Relaxed surfaces of RhCu3H (P3m1)

Miller indices refer to the conventional cell with roughly a = 5.3 Å, c = 10.6 Å. A slab's termination, or an adsorbate's site, needn't be the most stable one. Unless it was free, the lattice is the bulk crystal's, which may come from another functional.

A (0001) slab with O added as an adsorbate (Cu15H5ORh5), relaxed in RPBE with the first 17 atoms held:
26
Lattice="5.3959 0 0 -2.6979 4.673 0 0 0 24.2405" pbc="T T F"
H 0 1.689 6.142
H -1.235 3.828 6.142
H 1.235 3.828 6.142
Cu 1.353 0.781 7.066
Cu 4.043 0.781 7.066
Rh 0 3.115 7.059
Cu 2.698 3.11 7.066
Cu 0 1.524 9.165
Cu 2.698 1.558 9.197
Cu -1.378 3.911 9.165
Cu 1.378 3.911 9.165
H 0 3.115 10.434
Cu 0 0 11.353
Rh 2.698 0 11.376
Rh -1.349 2.337 11.376
Rh 1.349 2.337 11.376
H 2.698 1.558 12.354
Cu 4.111 0.733 13.552
Cu 1.349 0.779 13.615
Cu 0.005 3.118 13.561
Cu 2.691 3.194 13.552
Cu 3.991 2.304 15.529
Cu 1.24 2.2 15.733
Cu -0.173 4.647 15.733
Rh 2.623 4.63 15.703
O 1.224 3.822 16.766

A (0001) slab with O added as an adsorbate (Cu15H5ORh5), relaxed in RPBE with the first 17 atoms held:
26
Lattice="5.3959 0 0 -2.6979 4.673 0 0 0 24.2405" pbc="T T F"
H 0 1.689 6.142
H -1.235 3.828 6.142
H 1.235 3.828 6.142
Cu 1.353 0.781 7.066
Cu 4.043 0.781 7.066
Rh 0 3.115 7.059
Cu 2.698 3.11 7.066
Cu 0 1.524 9.165
Cu 2.698 1.558 9.197
Cu -1.378 3.911 9.165
Cu 1.378 3.911 9.165
H 0 3.115 10.434
Cu 0 0 11.353
Rh 2.698 0 11.376
Rh -1.349 2.337 11.376
Rh 1.349 2.337 11.376
H 2.698 1.558 12.354
Cu 2.698 3.18 13.542
Cu 1.305 0.749 13.551
Cu 4.091 0.749 13.551
Cu 0 3.055 13.603
Cu 2.698 0.009 15.547
Rh 0.001 0.041 15.673
Cu -1.294 2.262 15.744
Cu 1.292 2.264 15.745
O 2.697 3.12 16.752

A (0001) slab with CH added as an adsorbate (CCu15H6Rh5), relaxed in RPBE with the first 17 atoms held:
27
Lattice="5.3959 0 0 -2.6979 4.673 0 0 0 24.2405" pbc="T T F"
H 0 1.689 6.142
H -1.235 3.828 6.142
H 1.235 3.828 6.142
Cu 1.353 0.781 7.066
Cu 4.043 0.781 7.066
Rh 0 3.115 7.059
Cu 2.698 3.11 7.066
Cu 0 1.524 9.165
Cu 2.698 1.558 9.197
Cu -1.378 3.911 9.165
Cu 1.378 3.911 9.165
H 0 3.115 10.434
Cu 0 0 11.353
Rh 2.698 0 11.376
Rh -1.349 2.337 11.376
Rh 1.349 2.337 11.376
H 2.698 1.558 12.354
Cu 1.295 0.759 13.571
Cu 4.101 0.759 13.571
Cu 0 3.134 13.561
Cu 2.698 3.127 13.586
Cu 2.698 0.074 15.619
Rh 0 0.122 15.726
Cu -1.376 2.502 15.723
Cu 1.376 2.502 15.723
C 0 1.642 16.837
H 0 1.712 17.938

A (0001) slab with CH added as an adsorbate (CCu15H6Rh5), relaxed in RPBE with the first 17 atoms held:
27
Lattice="5.3959 0 0 -2.6979 4.673 0 0 0 24.2405" pbc="T T F"
H 0 1.689 6.142
H -1.235 3.828 6.142
H 1.235 3.828 6.142
Cu 1.353 0.781 7.066
Cu 4.043 0.781 7.066
Rh 0 3.115 7.059
Cu 2.698 3.11 7.066
Cu 0 1.524 9.165
Cu 2.698 1.558 9.197
Cu -1.378 3.911 9.165
Cu 1.378 3.911 9.165
H 0 3.115 10.434
Cu 0 0 11.353
Rh 2.698 0 11.376
Rh -1.349 2.337 11.376
Rh 1.349 2.337 11.376
H 2.698 1.558 12.354
Cu 2.698 3.2 13.536
Cu 1.329 0.755 13.561
Cu 4.067 0.755 13.561
Cu 0 3.064 13.615
Cu 2.698 0.021 15.622
Rh 0 0.049 15.69
Cu 1.342 2.297 15.726
Cu 4.054 2.297 15.726
C 2.698 3.212 16.812
H 2.698 3.234 17.916
